Relaxed structures from a DFT study of interstitial F at the basal ⟨a⟩ edge dislocation in Ru (P63/mmc)

They can include metastable forms and reference structures, such as a clean host or a free molecule. Learned potentials proposed many of the starting structures, and made any amorphous part.

The defect in the dipole's cell (FRu744), relaxed in PBEsol with the first 496 atoms held:
745
Lattice="41.8698 0 0 0.0729 25.5336 2.3305 0 0 9.3219" pbc="T T T"
Ru 9.901 5.577 0.554
Ru 4.471 1.298 0.74
Ru 15.733 1.311 0.733
Ru 7.262 1.406 0.698
Ru 10.095 1.443 0.69
Ru 12.938 1.419 0.696
Ru 4.173 5.471 0.749
Ru 16.022 5.474 0.738
Ru 7.103 5.578 0.681
Ru 13.245 5.621 0.669
Ru 24.102 0.865 0.804
Ru 21.319 1.009 0.784
Ru 40.768 1.008 0.784
Ru 1.676 1.15 0.764
Ru 18.534 1.159 0.763
Ru 29.698 4.915 0.788
Ru 32.416 4.92 0.789
Ru 26.981 4.971 0.786
Ru 35.134 4.976 0.785
Ru 24.264 5.072 0.781
Ru 37.849 5.077 0.781
Ru 21.541 5.201 0.775
Ru 40.57 5.202 0.775
Ru 1.43 5.335 0.768
Ru 18.815 5.339 0.767
Ru 8.628 3.496 1.405
Ru 11.547 3.532 1.365
Ru 0.19 3.17 1.537
Ru 20.036 3.173 1.536
Ru 2.963 3.311 1.514
Ru 17.249 3.324 1.504
Ru 5.788 3.47 1.456
Ru 14.428 3.473 1.461
Ru 31.063 7.032 1.546
Ru 25.691 7.139 1.548
Ru 28.376 7.061 1.546
Ru 33.751 7.065 1.547
Ru 36.436 7.144 1.549
Ru 23.187 11.537 1.545
Ru 25.554 2.906 1.566
Ru 22.799 3.031 1.552
Ru 39.3 3.033 1.553
Ru 23.013 7.254 1.551
Ru 39.115 7.257 1.551
Ru 20.35 7.39 1.56
Ru 41.782 7.389 1.557
Ru 2.553 7.53 1.575
Ru 17.712 7.539 1.58
Ru 5.15 7.698 1.622
Ru 15.136 7.723 1.636
Ru 20.576 11.691 1.563
Ru 41.578 11.687 1.561
Ru 2.316 11.837 1.58
Ru 17.971 11.848 1.583
Ru 4.92 11.984 1.602
Ru 15.368 11.998 1.605
Ru 7.533 12.089 1.621
Ru 10.146 12.115 1.636
Ru 12.755 12.094 1.623
Ru 20.738 16.004 1.55
Ru 2.19 16.139 1.56
Ru 18.112 16.15 1.561
Ru 4.835 16.262 1.568
Ru 7.493 16.35 1.574
Ru 15.468 16.273 1.569
Ru 10.153 16.38 1.577
Ru 12.812 16.356 1.575
Ru 7.663 7.888 1.708
Ru 12.62 7.874 1.74
Ru 10.159 7.818 1.769
Ru 11.422 5.6 2.842
Ru 8.68 5.588 2.918
Ru 8.665 1.425 3.028
Ru 11.523 1.447 3.008
Ru 14.332 1.374 3.049
Ru 5.598 5.536 3.048
Ru 22.711 0.936 3.125
Ru 0.287 1.079 3.105
Ru 19.927 1.083 3.104
Ru 3.072 1.224 3.084
Ru 17.135 1.235 3.081
Ru 5.876 1.366 3.051
Ru 28.34 4.937 3.118
Ru 31.057 4.91 3.119
Ru 33.775 4.941 3.117
Ru 25.622 5.018 3.114
Ru 36.492 5.023 3.114
Ru 22.904 5.135 3.109
Ru 39.209 5.138 3.109
Ru 0.062 5.268 3.103
Ru 20.179 5.269 3.102
Ru 2.804 5.402 3.094
Ru 17.424 5.408 3.087
Ru 14.637 5.551 3.055
Ru 28.409 9.181 3.082
Ru 25.753 9.265 3.088
Ru 36.386 9.271 3.089
Ru 23.11 9.389 3.096
Ru 39.031 9.393 3.096
Ru 20.483 9.535 3.108
Ru 41.662 9.532 3.106
Ru 2.405 9.682 3.123
Ru 17.877 9.694 3.126
Ru 23.251 13.691 3.074
Ru 20.646 13.848 3.094
Ru 2.259 13.991 3.11
Ru 18.035 14.002 3.112
Ru 4.883 14.128 3.126
Ru 15.413 14.139 3.127
Ru 7.516 14.218 3.138
Ru 12.781 14.225 3.141
Ru 10.149 14.255 3.145
Ru 20.871 18.149 3.099
Ru 2.106 18.274 3.105
Ru 18.208 18.285 3.106
Ru 4.784 18.389 3.108
Ru 15.529 18.399 3.109
Ru 7.47 18.469 3.11
Ru 10.157 18.503 3.111
Ru 12.845 18.476 3.11
Ru 21.185 22.365 3.122
Ru 1.918 22.499 3.104
Ru 18.419 22.509 3.104
Ru 4.67 22.621 3.091
Ru 15.664 22.633 3.09
Ru 7.418 22.709 3.08
Ru 10.166 22.745 3.076
Ru 12.916 22.717 3.08
Ru 4.992 9.849 3.151
Ru 15.295 9.866 3.158
Ru 7.577 9.971 3.202
Ru 10.145 9.992 3.228
Ru 12.716 9.982 3.209
Ru 10.095 3.496 3.707
Ru 12.965 3.523 3.729
Ru 4.374 3.387 3.818
Ru 15.847 3.402 3.819
Ru 7.219 3.535 3.766
Ru 6.004 24.78 3.836
Ru 14.339 24.794 3.835
Ru 8.776 24.852 3.818
Ru 11.563 24.857 3.816
Ru 24.178 2.965 3.89
Ru 21.42 3.101 3.875
Ru 40.679 3.101 3.876
Ru 1.574 3.241 3.858
Ru 18.645 3.248 3.851
Ru 29.719 7.038 3.877
Ru 32.407 7.041 3.877
Ru 27.032 7.095 3.877
Ru 35.094 7.098 3.878
Ru 24.351 7.192 3.88
Ru 37.776 7.198 3.88
Ru 21.679 7.32 3.885
Ru 40.451 7.322 3.884
Ru 1.236 7.458 3.894
Ru 19.028 7.463 3.896
Ru 3.858 7.61 3.922
Ru 16.419 7.627 3.931
Ru 24.496 11.463 3.868
Ru 21.881 11.614 3.884
Ru 40.271 11.614 3.884
Ru 1.012 11.762 3.901
Ru 19.273 11.769 3.903
Ru 3.618 11.914 3.922
Ru 16.671 11.926 3.925
Ru 6.225 12.043 3.942
Ru 14.065 12.057 3.946
Ru 22.046 15.927 3.871
Ru 0.873 16.07 3.886
Ru 19.427 16.079 3.886
Ru 3.511 16.205 3.895
Ru 16.792 16.215 3.895
Ru 6.163 16.311 3.901
Ru 14.141 16.321 3.902
Ru 8.823 16.374 3.906
Ru 11.482 16.376 3.906
Ru 19.677 20.339 3.882
Ru 3.369 20.455 3.876
Ru 16.955 20.466 3.876
Ru 6.086 20.557 3.871
Ru 8.803 20.618 3.868
Ru 11.521 20.618 3.868
Ru 14.239 20.567 3.871
Ru 22.684 24.381 3.895
Ru 0.451 24.524 3.873
Ru 19.899 24.53 3.872
Ru 3.228 24.663 3.855
Ru 17.116 24.674 3.852
Ru 6.408 7.809 3.983
Ru 13.884 7.835 4.021
Ru 8.841 12.116 3.961
Ru 11.449 12.112 3.962
Ru 8.9 7.882 4.086
Ru 11.399 7.853 4.086
Ru 10.269 5.571 5.209
Ru 13.051 5.58 5.301
Ru 21.319 1.009 5.445
Ru 40.768 1.008 5.445
Ru 1.677 1.151 5.426
Ru 18.533 1.158 5.423
Ru 4.471 1.296 5.399
Ru 15.732 1.314 5.398
Ru 7.263 1.408 5.362
Ru 10.099 1.441 5.35
Ru 12.938 1.415 5.354
Ru 29.699 4.918 5.45
Ru 32.417 4.917 5.449
Ru 26.981 4.971 5.446
Ru 35.133 4.976 5.447
Ru 24.264 5.072 5.442
Ru 37.85 5.078 5.442
Ru 21.542 5.2 5.436
Ru 40.57 5.203 5.437
Ru 1.424 5.335 5.429
Ru 18.805 5.34 5.428
Ru 4.2 5.466 5.408
Ru 16.055 5.485 5.403
Ru 6.974 5.611 5.356
Ru 27.08 9.217 5.416
Ru 29.738 9.161 5.411
Ru 24.429 9.324 5.422
Ru 37.711 9.328 5.423
Ru 21.794 9.461 5.431
Ru 40.349 9.462 5.431
Ru 1.101 9.605 5.444
Ru 19.177 9.613 5.447
Ru 21.949 13.77 5.415
Ru 0.951 13.918 5.433
Ru 19.341 13.926 5.434
Ru 3.57 14.062 5.449
Ru 19.542 18.219 5.433
Ru 3.444 18.335 5.437
Ru 16.87 18.346 5.438
Ru 6.126 18.435 5.439
Ru 14.188 18.442 5.44
Ru 8.813 18.493 5.441
Ru 11.502 18.498 5.441
Ru 19.799 22.439 5.442
Ru 3.295 22.563 5.428
Ru 17.041 22.574 5.428
Ru 6.044 22.671 5.416
Ru 8.793 22.734 5.408
Ru 11.54 22.739 5.406
Ru 14.29 22.681 5.415
Ru 24.102 0.865 5.465
Ru 3.703 9.761 5.466
Ru 16.585 9.782 5.469
Ru 6.28 9.925 5.505
Ru 14.003 9.938 5.516
Ru 16.725 14.076 5.45
Ru 6.198 14.183 5.463
Ru 8.833 14.246 5.474
Ru 14.098 14.19 5.466
Ru 11.465 14.251 5.474
Ru 8.864 9.995 5.552
Ru 11.425 9.997 5.553
Ru 8.654 3.524 6.037
Ru 5.778 3.46 6.131
Ru 11.563 3.492 6.06
Ru 14.411 3.491 6.104
Ru 10.173 24.868 6.145
Ru 25.555 2.905 6.227
Ru 22.8 3.03 6.213
Ru 39.301 3.033 6.214
Ru 0.189 3.17 6.199
Ru 20.034 3.174 6.195
Ru 2.968 3.313 6.171
Ru 17.253 3.323 6.17
Ru 31.063 7.032 6.207
Ru 25.691 7.139 6.209
Ru 28.375 7.061 6.207
Ru 33.75 7.065 6.208
Ru 36.436 7.144 6.209
Ru 23.013 7.254 6.212
Ru 39.115 7.258 6.212
Ru 20.35 7.39 6.219
Ru 41.782 7.389 6.219
Ru 2.556 7.528 6.234
Ru 17.717 7.541 6.242
Ru 23.187 11.538 6.206
Ru 20.576 11.691 6.224
Ru 41.578 11.687 6.222
Ru 2.316 11.837 6.241
Ru 17.971 11.849 6.244
Ru 20.739 16.005 6.21
Ru 2.19 16.139 6.221
Ru 18.112 16.15 6.222
Ru 4.835 16.262 6.229
Ru 7.493 16.349 6.235
Ru 15.468 16.273 6.23
Ru 10.152 16.38 6.238
Ru 12.812 16.356 6.235
Ru 21.04 20.27 6.215
Ru 2.01 20.394 6.209
Ru 18.316 20.404 6.209
Ru 4.727 20.509 6.204
Ru 15.597 20.52 6.204
Ru 7.445 20.594 6.2
Ru 10.162 20.626 6.198
Ru 12.879 20.6 6.2
Ru 21.291 24.456 6.213
Ru 1.84 24.595 6.194
Ru 18.507 24.604 6.193
Ru 4.617 24.726 6.174
Ru 15.727 24.736 6.174
Ru 7.388 24.823 6.159
Ru 12.949 24.831 6.153
Ru 5.148 7.696 6.282
Ru 15.139 7.734 6.302
Ru 4.92 11.984 6.263
Ru 15.369 11.998 6.266
Ru 7.533 12.088 6.28
Ru 10.145 12.115 6.297
Ru 12.755 12.094 6.286
Ru 10.139 7.82 6.431
Ru 7.669 7.877 6.381
Ru 12.633 7.89 6.387
Ru 8.727 5.606 7.514
Ru 11.46 5.591 7.553
Ru 3.073 1.223 7.745
Ru 17.135 1.237 7.741
Ru 5.872 1.363 7.715
Ru 8.673 1.441 7.674
Ru 11.529 1.432 7.689
Ru 14.325 1.382 7.705
Ru 5.578 5.539 7.727
Ru 14.614 5.551 7.693
Ru 28.409 9.181 7.743
Ru 25.753 9.266 7.749
Ru 23.251 13.691 7.735
Ru 7.418 22.709 7.742
Ru 10.167 22.744 7.737
Ru 12.915 22.716 7.74
Ru 22.712 0.935 7.785
Ru 0.286 1.079 7.766
Ru 19.926 1.083 7.765
Ru 28.34 4.937 7.779
Ru 31.057 4.91 7.78
Ru 33.775 4.941 7.779
Ru 25.622 5.018 7.775
Ru 36.492 5.023 7.775
Ru 22.904 5.135 7.77
Ru 39.209 5.138 7.77
Ru 0.06 5.268 7.764
Ru 20.178 5.269 7.763
Ru 2.807 5.401 7.752
Ru 17.427 5.41 7.752
Ru 36.386 9.271 7.75
Ru 23.109 9.389 7.757
Ru 39.031 9.393 7.757
Ru 20.483 9.535 7.768
Ru 41.662 9.532 7.768
Ru 2.405 9.682 7.783
Ru 17.878 9.694 7.788
Ru 4.992 9.846 7.812
Ru 15.296 9.871 7.82
Ru 20.646 13.849 7.755
Ru 2.259 13.991 7.771
Ru 18.035 14.002 7.772
Ru 4.883 14.127 7.786
Ru 15.413 14.14 7.789
Ru 7.516 14.219 7.8
Ru 12.781 14.225 7.801
Ru 10.149 14.255 7.806
Ru 20.871 18.149 7.758
Ru 2.105 18.275 7.767
Ru 18.207 18.285 7.767
Ru 4.785 18.389 7.769
Ru 15.53 18.399 7.77
Ru 7.469 18.47 7.771
Ru 10.158 18.503 7.772
Ru 12.845 18.476 7.771
Ru 21.182 22.366 7.782
Ru 1.919 22.499 7.765
Ru 18.419 22.508 7.765
Ru 4.671 22.622 7.751
Ru 15.664 22.633 7.752
Ru 7.572 9.978 7.861
Ru 10.147 9.992 7.889
Ru 12.711 9.979 7.872
Ru 7.233 3.523 8.403
Ru 10.09 3.501 8.373
Ru 12.978 3.547 8.415
Ru 21.419 3.101 8.536
Ru 40.678 3.101 8.538
Ru 1.576 3.241 8.517
Ru 18.647 3.249 8.515
Ru 4.365 3.387 8.488
Ru 15.836 3.402 8.469
Ru 29.719 7.039 8.538
Ru 32.407 7.04 8.538
Ru 27.032 7.094 8.539
Ru 35.094 7.1 8.539
Ru 24.351 7.193 8.541
Ru 37.776 7.197 8.541
Ru 21.679 7.32 8.545
Ru 40.451 7.322 8.545
Ru 24.496 11.464 8.529
Ru 21.881 11.613 8.545
Ru 40.271 11.614 8.545
Ru 22.045 15.927 8.533
Ru 0.873 16.071 8.547
Ru 19.428 16.078 8.547
Ru 19.678 20.338 8.543
Ru 3.37 20.455 8.537
Ru 16.956 20.466 8.537
Ru 6.086 20.557 8.532
Ru 8.803 20.615 8.529
Ru 11.521 20.622 8.529
Ru 14.238 20.566 8.532
Ru 0.45 24.524 8.534
Ru 19.899 24.531 8.533
Ru 3.229 24.663 8.515
Ru 17.116 24.675 8.513
Ru 6.003 24.781 8.498
Ru 8.778 24.85 8.479
Ru 14.338 24.793 8.495
Ru 11.565 24.858 8.479
Ru 24.178 2.964 8.551
Ru 1.237 7.458 8.554
Ru 19.03 7.463 8.559
Ru 3.858 7.607 8.583
Ru 16.42 7.631 8.595
Ru 1.012 11.762 8.562
Ru 19.273 11.769 8.564
Ru 3.618 11.912 8.583
Ru 16.671 11.928 8.587
Ru 6.224 12.047 8.604
Ru 8.841 12.112 8.62
Ru 11.449 12.118 8.625
Ru 14.064 12.053 8.607
Ru 3.511 16.204 8.556
Ru 16.792 16.216 8.557
Ru 6.163 16.312 8.562
Ru 14.141 16.32 8.564
Ru 8.823 16.373 8.567
Ru 11.483 16.377 8.567
Ru 22.684 24.38 8.554
Ru 6.411 7.811 8.66
Ru 13.888 7.837 8.66
Ru 8.905 7.877 8.739
Ru 11.405 7.865 8.753
Ru 27.08 9.218 10.076
Ru 29.738 9.159 10.072
Ru 24.429 9.323 10.083
Ru 37.71 9.328 10.084
Ru 21.794 9.461 10.093
Ru 40.349 9.461 10.092
Ru 1.102 9.605 10.105
Ru 19.177 9.613 10.107
Ru 3.701 9.763 10.126
Ru 16.581 9.779 10.133
Ru 21.949 13.771 10.076
Ru 0.951 13.918 10.094
Ru 19.341 13.926 10.095
Ru 3.57 14.063 10.11
Ru 16.725 14.075 10.112
Ru 6.198 14.181 10.124
Ru 8.833 14.248 10.134
Ru 11.465 14.249 10.136
Ru 14.098 14.192 10.126
Ru 19.542 18.219 10.095
Ru 3.444 18.335 10.098
Ru 16.87 18.346 10.099
Ru 6.126 18.434 10.101
Ru 14.188 18.444 10.101
Ru 8.813 18.495 10.102
Ru 11.502 18.497 10.102
Ru 19.8 22.439 10.104
Ru 3.295 22.563 10.089
Ru 17.041 22.575 10.089
Ru 6.044 22.671 10.077
Ru 8.793 22.735 10.068
Ru 11.541 22.739 10.069
Ru 14.289 22.68 10.076
Ru 6.283 9.923 10.167
Ru 14.004 9.938 10.177
Ru 8.863 10.001 10.21
Ru 11.424 9.991 10.218
Ru 4.617 24.724 10.837
Ru 15.725 24.739 10.833
Ru 7.392 24.823 10.816
Ru 12.953 24.833 10.817
Ru 10.167 24.869 10.807
Ru 21.041 20.27 10.877
Ru 2.01 20.394 10.87
Ru 18.316 20.404 10.87
Ru 4.728 20.509 10.865
Ru 15.597 20.52 10.865
Ru 7.445 20.593 10.861
Ru 10.162 20.626 10.859
Ru 12.88 20.6 10.861
Ru 21.292 24.456 10.874
Ru 1.84 24.595 10.855
Ru 18.506 24.604 10.854
Ru 32.426 0.642 0.815
Ru 29.651 0.659 0.816
Ru 35.2 0.737 0.811
Ru 26.868 0.759 0.81
Ru 37.991 0.875 0.793
Ru 28.438 11.306 1.529
Ru 31.075 11.266 1.525
Ru 33.713 11.299 1.529
Ru 25.808 11.407 1.536
Ru 36.345 11.399 1.538
Ru 38.966 11.538 1.549
Ru 31.094 15.501 1.48
Ru 33.671 15.547 1.487
Ru 28.517 15.553 1.513
Ru 25.946 15.701 1.526
Ru 36.244 15.684 1.523
Ru 38.83 15.848 1.541
Ru 23.353 15.852 1.541
Ru 28.307 2.818 1.569
Ru 31.051 2.776 1.572
Ru 33.791 2.809 1.569
Ru 36.541 2.907 1.561
Ru 41.436 15.998 1.552
Ru 31.156 17.606 2.952
Ru 33.594 17.607 2.997
Ru 28.651 17.688 3.023
Ru 36.108 17.833 3.04
Ru 31.044 0.633 3.145
Ru 28.261 0.709 3.148
Ru 33.806 0.676 3.141
Ru 25.482 0.815 3.136
Ru 36.595 0.802 3.133
Ru 39.378 0.942 3.119
Ru 31.068 9.148 3.086
Ru 33.73 9.178 3.087
Ru 28.468 13.438 3.061
Ru 31.082 13.385 3.05
Ru 33.703 13.423 3.055
Ru 36.314 13.536 3.064
Ru 25.859 13.553 3.067
Ru 38.913 13.693 3.08
Ru 41.518 13.842 3.096
Ru 26.119 17.856 3.064
Ru 23.511 18.001 3.088
Ru 38.689 18.004 3.084
Ru 41.321 18.141 3.098
Ru 23.925 22.228 3.132
Ru 38.28 22.227 3.126
Ru 41.042 22.367 3.112
Ru 32.555 21.914 3.193
Ru 29.484 22.015 3.176
Ru 26.704 22.104 3.164
Ru 35.485 22.11 3.155
Ru 29.814 15.518 3.818
Ru 32.382 15.484 3.81
Ru 27.235 15.62 3.848
Ru 34.966 15.578 3.836
Ru 34.439 19.901 3.85
Ru 29.683 2.792 3.901
Ru 32.419 2.779 3.903
Ru 26.929 2.861 3.896
Ru 35.163 2.854 3.893
Ru 37.919 2.969 3.886
Ru 27.121 11.348 3.863
Ru 29.755 11.275 3.855
Ru 32.394 11.271 3.857
Ru 35.03 11.335 3.863
Ru 37.657 11.466 3.874
Ru 24.651 15.775 3.865
Ru 37.537 15.766 3.863
Ru 40.131 15.923 3.877
Ru 30.535 19.873 3.916
Ru 25.094 20.066 3.903
Ru 37.081 20.066 3.888
Ru 22.387 20.196 3.892
Ru 39.827 20.199 3.884
Ru 0.658 20.33 3.88
Ru 31.091 24.029 3.922
Ru 28.235 24.138 3.929
Ru 33.918 24.069 3.927
Ru 36.764 24.246 3.901
Ru 25.453 24.252 3.907
Ru 39.545 24.387 3.884
Ru 27.865 19.956 3.967
F 32.518 19.539 4.793
Ru 32.372 17.497 5.326
Ru 29.891 17.611 5.329
Ru 34.858 17.699 5.338
Ru 32.4 9.154 5.418
Ru 35.061 9.214 5.42
Ru 29.774 13.398 5.383
Ru 32.394 13.385 5.388
Ru 27.162 13.488 5.393
Ru 35.012 13.465 5.391
Ru 24.557 13.622 5.403
Ru 37.615 13.612 5.404
Ru 40.215 13.768 5.419
Ru 27.383 17.745 5.371
Ru 24.817 17.928 5.411
Ru 37.396 17.918 5.4
Ru 22.195 18.072 5.427
Ru 40.002 18.075 5.424
Ru 0.778 18.209 5.433
Ru 0.547 22.434 5.439
Ru 32.421 0.649 5.475
Ru 29.652 0.664 5.476
Ru 35.209 0.74 5.46
Ru 26.868 0.76 5.47
Ru 37.99 0.873 5.455
Ru 31.001 21.939 5.547
Ru 28.137 22.038 5.518
Ru 34.031 21.965 5.538
Ru 25.313 22.161 5.472
Ru 36.874 22.155 5.466
Ru 22.55 22.297 5.456
Ru 39.661 22.296 5.45
Ru 28.306 2.82 6.229
Ru 31.051 2.776 6.234
Ru 33.792 2.811 6.23
Ru 36.542 2.908 6.22
Ru 28.437 11.309 6.19
Ru 31.075 11.265 6.189
Ru 33.714 11.299 6.193
Ru 25.808 11.406 6.198
Ru 36.347 11.399 6.2
Ru 38.967 11.539 6.21
Ru 31.088 15.481 6.155
Ru 33.686 15.52 6.165
Ru 28.523 15.556 6.165
Ru 25.942 15.697 6.191
Ru 36.254 15.674 6.187
Ru 38.833 15.847 6.203
Ru 23.354 15.851 6.201
Ru 41.437 15.998 6.214
Ru 26.488 20.006 6.244
Ru 35.729 19.973 6.235
Ru 23.753 20.132 6.227
Ru 38.441 20.135 6.211
Ru 41.175 20.266 6.212
Ru 26.848 24.19 6.244
Ru 35.335 24.151 6.231
Ru 24.063 24.319 6.229
Ru 38.152 24.315 6.222
Ru 40.935 24.457 6.208
Ru 29.41 19.938 6.315
Ru 32.508 24.022 6.265
Ru 29.675 24.078 6.251
Ru 32.331 19.881 6.858
Ru 31.153 17.617 7.637
Ru 33.595 17.648 7.63
Ru 31.069 9.149 7.747
Ru 33.729 9.18 7.749
Ru 28.467 13.434 7.72
Ru 31.084 13.395 7.719
Ru 33.703 13.426 7.721
Ru 36.311 13.54 7.728
Ru 25.859 13.555 7.73
Ru 38.913 13.692 7.742
Ru 28.654 17.675 7.652
Ru 36.102 17.835 7.713
Ru 26.119 17.86 7.728
Ru 38.686 18.003 7.745
Ru 31.045 0.643 7.811
Ru 28.262 0.708 7.806
Ru 33.81 0.682 7.803
Ru 25.479 0.814 7.796
Ru 36.6 0.809 7.79
Ru 39.38 0.942 7.78
Ru 41.517 13.842 7.757
Ru 23.514 18.001 7.751
Ru 41.32 18.143 7.759
Ru 26.705 22.095 7.815
Ru 35.488 22.07 7.806
Ru 23.931 22.227 7.795
Ru 38.27 22.226 7.789
Ru 41.041 22.365 7.773
Ru 29.537 22 7.872
Ru 32.514 22.027 7.944
Ru 37.921 2.97 8.547
Ru 29.757 11.276 8.517
Ru 32.394 11.273 8.519
Ru 35.03 11.341 8.525
Ru 27.121 11.351 8.523
Ru 37.657 11.466 8.535
Ru 29.803 15.504 8.487
Ru 32.387 15.512 8.474
Ru 27.235 15.626 8.511
Ru 34.967 15.593 8.507
Ru 24.651 15.774 8.527
Ru 37.537 15.767 8.524
Ru 40.13 15.925 8.538
Ru 39.817 20.199 8.544
Ru 0.658 20.331 8.542
Ru 39.547 24.386 8.544
Ru 29.68 2.79 8.563
Ru 32.421 2.787 8.565
Ru 26.929 2.861 8.556
Ru 35.165 2.853 8.557
Ru 34.315 19.931 8.588
Ru 27.883 19.953 8.591
Ru 25.106 20.068 8.569
Ru 37.077 20.061 8.552
Ru 22.387 20.196 8.551
Ru 31.066 24.036 8.62
Ru 28.243 24.138 8.578
Ru 33.955 24.116 8.581
Ru 36.755 24.244 8.556
Ru 25.453 24.252 8.566
Ru 30.629 19.851 8.765
Ru 29.774 13.406 10.049
Ru 32.393 13.395 10.047
Ru 29.89 17.632 9.976
Ru 32.32 17.62 9.956
Ru 34.832 17.74 10.015
Ru 27.385 17.764 10.038
Ru 32.399 9.154 10.078
Ru 35.061 9.216 10.081
Ru 27.162 13.487 10.054
Ru 35.007 13.472 10.054
Ru 24.558 13.623 10.065
Ru 37.612 13.615 10.065
Ru 40.214 13.768 10.08
Ru 24.82 17.932 10.073
Ru 37.382 17.925 10.06
Ru 22.195 18.071 10.086
Ru 39.999 18.074 10.084
Ru 0.778 18.209 10.094
Ru 25.315 22.162 10.138
Ru 36.878 22.158 10.13
Ru 22.547 22.298 10.114
Ru 39.661 22.298 10.109
Ru 0.547 22.433 10.1
Ru 34.059 22.022 10.164
Ru 28.107 22.051 10.158
Ru 31.043 21.9 10.257
Ru 26.499 20.016 10.908
Ru 35.68 20.01 10.901
Ru 23.737 20.132 10.887
Ru 38.461 20.132 10.877
Ru 41.172 20.265 10.872
Ru 32.517 24.035 10.931
Ru 29.669 24.074 10.911
Ru 26.846 24.196 10.905
Ru 35.354 24.178 10.897
Ru 24.06 24.319 10.889
Ru 38.154 24.318 10.88
Ru 40.936 24.457 10.869
Ru 29.199 19.903 10.99
Ru 32.926 19.856 10.953
